Relaxed crystal structures

Mg4Ni (I4/m), relaxed in r2SCAN+rVV10:
{"group": "I4/m", "cell": {"a": 7.638, "c": 3.162}, "sites": [["Mg", "8h", 0.233, 0.4236, 0], ["Ni", "2a", 0, 0, 0]]}

Hf2Pt3 (Cmcm), relaxed in r2SCAN+rVV10:
{"group": "Cmcm", "cell": {"a": 14.614, "b": 4.896, "c": 4.861}, "sites": [["Hf", "8g", 0.1103, 0.7625, 0.25], ["Pt", "4c", 0, 0.2858, 0.25], ["Pt", "8g", 0.1949, 0.2671, 0.25]]}

Ca3Ga11 (Immm), relaxed in r2SCAN+rVV10:
{"group": "Immm", "cell": {"a": 4.302, "b": 9.861, "c": 12.77}, "sites": [["Ca", "2a", 0, 0, 0], ["Ca", "4i", 0, 0, 0.3155], ["Ga", "2d", 0.5, 0, 0.5], ["Ga", "4h", 0, 0.207, 0.5], ["Ga", "8l", 0, 0.2738, 0.149], ["Ga", "8l", 0, 0.3728, 0.3401]]}

Ir7Pt (Fm-3m), relaxed in r2SCAN+rVV10:
{"group": "Fm-3m", "cell": {"a": 7.688}, "sites": [["Ir", "4a", 0, 0, 0], ["Ir", "24d", 0, 0.25, 0.25], ["Pt", "4b", 0.5, 0.5, 0.5]]}

Ir7Pt (R-3m), relaxed in r2SCAN+rVV10:
{"group": "R-3m", "cell": {"a": 2.719, "c": 53.272}, "sites": [["Pt", "3a", 0, 0, 0], ["Ir", "6c", 0, 0, 0.1252], ["Ir", "6c", 0, 0, 0.2497], ["Ir", "6c", 0, 0, 0.3761], ["Ir", "3b", 0, 0, 0.5]]}

Hf2Ni3 (I4/mmm), relaxed in r2SCAN+rVV10:
{"group": "I4/mmm", "cell": {"a": 3.23, "c": 13.904}, "sites": [["Hf", "4e", 0, 0, 0.3889], ["Ni", "2a", 0, 0, 0], ["Ni", "4e", 0, 0, 0.201]]}
